Relaxed surfaces of BaGe (P21/c)

Miller indices refer to the conventional cell with roughly a = 6.8 Å, b = 6.5 Å, c = 12.8 Å, beta = 110.5°. A slab's termination, or an adsorbate's site, needn't be the most stable one. Unless it was free, the lattice is the bulk crystal's, which may come from another functional.

A (100) slab (16 Ba and 16 Ge atoms), relaxed in r2SCAN:
32
Lattice="6.6028 0 0 0 12.6094 0 0 0 25.8472" pbc="T T F"
Ba 0.633 0.539 7.892
Ba 2.668 6.843 7.892
Ba 5.534 4.202 8.303
Ba 4.37 10.506 8.303
Ge 3.85 1.255 8.634
Ge 6.054 7.559 8.634
Ge 2.137 3.304 8.758
Ge 1.164 9.608 8.758
Ge 5.444 0.806 10.739
Ge 4.46 7.11 10.739
Ge 0.553 2.854 10.845
Ge 2.748 9.159 10.845
Ba 1.162 6.165 11.245
Ba 2.139 12.469 11.245
Ba 3.89 3.632 11.632
Ba 6.014 9.937 11.632
Ba 0.589 2.673 14.216
Ba 2.713 8.977 14.216
Ba 4.464 0.14 14.602
Ba 5.441 6.445 14.602
Ge 3.855 3.45 15.003
Ge 6.049 9.755 15.003
Ge 2.143 5.499 15.108
Ge 1.159 11.804 15.108
Ge 5.438 3.001 17.09
Ge 4.466 9.306 17.09
Ge 0.549 5.05 17.214
Ge 2.753 11.355 17.214
Ba 2.232 2.103 17.544
Ba 1.069 8.408 17.544
Ba 3.934 5.766 17.956
Ba 5.97 12.071 17.956

A (001) slab (8 Ba and 8 Ge atoms), relaxed in r2SCAN:
16
Lattice="6.6028 0 0 0 6.6606 0 0 0 26.8846" pbc="T T F"
Ba 5.663 3.661 8.141
Ge 2.227 3.776 9.043
Ba 3.578 0.109 9.546
Ge 0.488 5.71 10.082
Ge 3.897 3.122 10.882
Ba 0.544 2.107 11.387
Ge 5.366 5.043 11.955
Ba 2.12 5.04 12.998
Ba 4.483 1.621 13.887
Ge 1.237 1.617 14.929
Ba 6.058 4.553 15.498
Ge 2.706 3.539 16.002
Ge 6.115 0.95 16.803
Ba 3.025 6.551 17.339
Ge 4.375 2.884 17.842
Ba 0.939 2.999 18.744

A (101) slab (24 Ba and 24 Ge atoms), relaxed in r2SCAN:
48
Lattice="6.6028 0 0 0 16.0864 0 0 0 32.5175" pbc="T T F"
Ba 5.384 1.692 8.039
Ge 2.017 1.171 8.745
Ba 0.512 14.403 9.057
Ge 3.717 15.362 9.418
Ba 4.306 12.221 10.437
Ge 0.366 1.727 10.839
Ge 1.118 11.612 11.196
Ba 3.508 2.819 11.259
Ba 2.679 8.735 11.45
Ge 5.258 15.925 11.523
Ge 6.04 9.69 11.87
Ba 2.009 15.218 12.319
Ba 5.676 6.451 12.745
Ge 2.707 12.049 13.282
Ge 2.228 5.843 13.594
Ba 5.951 13.078 13.686
Ba 0.553 2.971 13.952
Ge 4.435 10.136 13.958
Ge 3.906 4.01 14.371
Ba 1.148 9.472 14.781
Ba 4.434 0.758 15.244
Ge 0.577 6.273 15.68
Ge 1.155 0.061 16.015
Ba 3.93 7.341 16.07
Ba 2.673 13.226 16.448
Ge 5.448 4.419 16.503
Ge 6.026 14.294 16.837
Ba 2.169 3.722 17.274
Ba 5.455 11.095 17.737
Ge 2.697 0.47 18.147
Ba 6.05 1.509 18.566
Ge 2.168 10.431 18.56
Ba 0.652 7.488 18.831
Ge 4.375 14.723 18.923
Ge 3.896 8.517 19.235
Ba 0.927 14.115 19.773
Ba 4.594 5.349 20.198
Ge 0.563 10.877 20.648
Ge 1.345 4.642 20.995
Ba 3.924 11.831 21.068
Ba 3.095 1.661 21.258
Ge 5.485 8.955 21.321
Ge 6.237 2.753 21.678
Ba 2.297 8.346 22.08
Ge 2.886 5.205 23.1
Ba 6.09 6.163 23.46
Ge 4.586 3.309 23.773
Ba 1.219 2.788 24.478

A (10-1) slab (16 Ba and 16 Ge atoms), relaxed in r2SCAN with the first 16 atoms held:
32
Lattice="6.6028 0 0 0 12.1634 0 0 0 30.4132" pbc="T T F"
Ge 6.072 8.671 12.269
Ba 3.852 3.751 12.736
Ge 1.208 10.381 13.334
Ba 4.488 11.423 13.481
Ba 1.186 6.137 13.673
Ge 4.509 7.179 13.82
Ba 0.551 1.646 14.418
Ge 2.771 8.889 14.885
Ge 3.832 1.905 15.528
Ba 6.052 9.148 15.995
Ge 2.094 3.615 16.593
Ba 5.417 4.656 16.74
Ba 2.115 11.534 16.932
Ge 5.395 0.413 17.079
Ba 2.751 7.043 17.677
Ge 0.53 2.123 18.145
Ba 0.339 3.248 8.001
Ge 3.704 3.348 8.964
Ge 2.026 5.005 10.167
Ba 5.437 6.007 10.31
Ba 1.959 0.818 10.53
Ge 5.373 1.852 10.505
Ba 2.691 8.401 11.225
Ge 0.489 3.507 11.696
Ge 6.114 7.287 18.718
Ba 3.912 2.392 19.188
Ge 1.229 8.942 19.909
Ba 4.644 9.976 19.883
Ba 1.166 4.787 20.103
Ge 4.577 5.789 20.246
Ge 2.898 7.446 21.45
Ba 6.264 7.546 22.412
